Relaxed crystal structures

In2GaN3 (Cmc21), relaxed in r2SCAN+rVV10:
{"group": "Cmc2_1", "cell": {"a": 10.263, "b": 5.917, "c": 5.498}, "sites": [["Ga", "4a", 0, 0.34, 0], ["In", "8b", 0.3372, 0.3284, -0.0012], ["N", "4a", 0, 0.3593, 0.3556], ["N", "8b", 0.3453, 0.3214, 0.3921]]}

In4AlN5 (Cmc21), relaxed in r2SCAN+rVV10:
{"group": "Cmc2_1", "cell": {"a": 17.369, "b": 5.945, "c": 5.52}, "sites": [["Al", "4a", 0, 0.3416, 0], ["In", "8b", 0.1959, 0.3296, 0.0007], ["In", "8b", 0.4069, 0.3286, 0.0006], ["N", "4a", 0, 0.3706, 0.3466], ["N", "8b", 0.1989, 0.3249, 0.3904], ["N", "8b", 0.4122, 0.3215, 0.3946]]}

ZnIn4ON4 (Cmc21), relaxed in r2SCAN+rVV10:
{"group": "Cmc2_1", "cell": {"a": 17.452, "b": 6.014, "c": 5.609}, "sites": [["Zn", "4a", 0, 0.3296, 0], ["In", "8b", 0.1976, 0.3307, 0.0038], ["In", "8b", 0.4025, 0.3349, 0.0088], ["O", "4a", 0, 0.3469, 0.3759], ["N", "8b", 0.1986, 0.3298, 0.3875], ["N", "8b", 0.4063, 0.327, 0.3904]]}

MgIn4ON4 (Cmc21), relaxed in r2SCAN+rVV10:
{"group": "Cmc2_1", "cell": {"a": 17.497, "b": 6.041, "c": 5.609}, "sites": [["Mg", "4a", 0, 0.3414, 0], ["In", "8b", 0.198, 0.3303, -0.0109], ["In", "8b", 0.4014, 0.3389, -0.0028], ["O", "4a", 0, 0.3462, 0.3655], ["N", "8b", 0.1984, 0.3308, 0.3737], ["N", "8b", 0.4058, 0.3263, 0.3777]]}

MgIn3ON3 (Pmc21), relaxed in r2SCAN+rVV10:
{"group": "Pmc2_1", "cell": {"a": 6.985, "b": 6.015, "c": 5.58}, "sites": [["Mg", "2a", 0, 0.3411, 0], ["In", "2b", 0.5, 0.3288, -0.0121], ["In", "4c", 0.2477, 0.8382, -0.0032], ["O", "2a", 0, 0.3459, 0.3659], ["N", "2b", 0.5, 0.3303, 0.3746], ["N", "4c", 0.2368, 0.8252, 0.3788]]}

In4GaN5 (P42/mnm), relaxed in r2SCAN+rVV10:
{"group": "P4_2/mnm", "cell": {"a": 5.9, "c": 17.436}, "sites": [["Ga", "4f", 0.3262, 0.3262, 0], ["In", "8j", 0.3144, 0.3144, 0.1965], ["In", "8j", 0.3163, 0.3163, 0.4042], ["N", "4g", 0.338, 0.662, 0], ["N", "8j", 0.1889, 0.1889, 0.09], ["N", "8j", 0.1842, 0.1842, 0.3005]]}

Zn4In15GaO4N16 (P1), relaxed in r2SCAN+rVV10:
{"group": "P1", "cell": {"a": 17.357, "b": 5.981, "c": 5.579, "alpha": 90.03, "beta": 89.99, "gamma": 89.95}, "sites": [["Zn", "1a", 0, 0.3296, 0], ["Zn", "1a", -0.0046, 0.6713, 0.5011], ["Zn", "1a", 0.492, 0.831, 0.0015], ["Zn", "1a", 0.4921, 0.1719, 0.501], ["Ga", "1a", 0.1915, 0.3312, 0.0057], ["In", "1a", 0.7982, 0.3304, 0.0039], ["In", "1a", 0.1912, 0.66, 0.5045], ["In", "1a", 0.797, 0.6706, 0.5041], ["In", "1a", 0.6915, 0.831, 0.0041], ["In", "1a", 0.2922, 0.8314, 0.0039], ["In", "1a", 0.6916, 0.1711, 0.5041], ["In", "1a", 0.2927, 0.1719, 0.5043], ["In", "1a", 0.3907, 0.3356, 0.0088], ["In", "1a", 0.5896, 0.3351, 0.009], ["In", "1a", 0.395, 0.6668, 0.5092], ["In", "1a", 0.5907, 0.6665, 0.5094], ["In", "1a", 0.8985, 0.8353, 0.0092], ["In", "1a", 0.0955, 0.8354, 0.0091], ["In", "1a", 0.8986, 0.1666, 0.5093], ["In", "1a", 0.0951, 0.1682, 0.5091], ["O", "1a", -0.0035, 0.3475, 0.377], ["O", "1a", -0.0031, 0.6555, 0.8771], ["O", "1a", 0.4928, 0.8482, 0.3768], ["O", "1a", 0.4902, 0.1563, 0.878], ["N", "1a", 0.1925, 0.3308, 0.3546], ["N", "1a", 0.7963, 0.3293, 0.389], ["N", "1a", 0.1924, 0.6403, 0.8915], ["N", "1a", 0.7964, 0.6719, 0.8892], ["N", "1a", 0.6925, 0.83, 0.389], ["N", "1a", 0.2934, 0.8314, 0.3896], ["N", "1a", 0.6927, 0.1729, 0.8896], ["N", "1a", 0.2852, 0.1776, 0.892], ["N", "1a", 0.3976, 0.3268, 0.392], ["N", "1a", 0.5866, 0.3268, 0.3923], ["N", "1a", 0.3974, 0.6761, 0.8925], ["N", "1a", 0.5865, 0.6754, 0.8923], ["N", "1a", 0.9013, 0.8272, 0.3919], ["N", "1a", 0.089, 0.8295, 0.3924], ["N", "1a", 0.9043, 0.1758, 0.8927], ["N", "1a", 0.098, 0.1807, 0.8949]]}

Zn5In18AlO5N19 (Pm), relaxed in r2SCAN+rVV10:
{"group": "Pm", "cell": {"a": 5.566, "b": 20.846, "c": 5.972, "beta": 89.94}, "sites": [["Al", "1a", 0.0003, 0, 0.3331], ["Zn", "1a", 0.5194, 0, 0.6741], ["O", "1a", 0.3347, 0, 0.334], ["N", "1a", 0.8773, 0, 0.6239], ["In", "2c", 0.0063, 0.0783, 0.8246], ["In", "2c", 0.5079, 0.0808, 0.1638], ["N", "2c", 0.392, 0.0783, 0.826], ["N", "2c", 0.895, 0.0737, 0.1761], ["In", "2c", 0.0021, 0.1643, 0.3294], ["In", "2c", 0.5035, 0.166, 0.6722], ["N", "2c", 0.389, 0.1653, 0.3296], ["N", "2c", 0.8896, 0.1662, 0.672], ["In", "2c", 0.0096, 0.251, 0.8343], ["In", "2c", 0.5087, 0.2509, 0.1664], ["N", "2c", 0.3932, 0.2542, 0.8261], ["N", "2c", 0.8931, 0.2526, 0.1758], ["Zn", "2c", 0.0006, 0.3322, 0.3295], ["Zn", "2c", 0.5016, 0.333, 0.6713], ["O", "2c", 0.3771, 0.3327, 0.3469], ["O", "2c", 0.8773, 0.333, 0.6539], ["In", "2c", 0.0093, 0.4147, 0.8343], ["In", "2c", 0.509, 0.4146, 0.1664], ["N", "2c", 0.3931, 0.4119, 0.8258], ["N", "2c", 0.8931, 0.4115, 0.1754], ["In", "1b", 0.0029, 0.5, 0.329], ["In", "1b", 0.5032, 0.5, 0.6712], ["N", "1b", 0.3891, 0.5, 0.3293], ["N", "1b", 0.8892, 0.5, 0.6712]]}

In4GaN5 (I-4), relaxed in r2SCAN+rVV10:
{"group": "I-4", "cell": {"a": 7.711, "c": 4.889}, "sites": [["Ga", "2a", 0, 0, 0], ["In", "8g", 0.2045, 0.3979, -0.0003], ["N", "8g", 0.0911, 0.1873, 0.2293], ["N", "2d", 0, 0.5, 0.75]]}
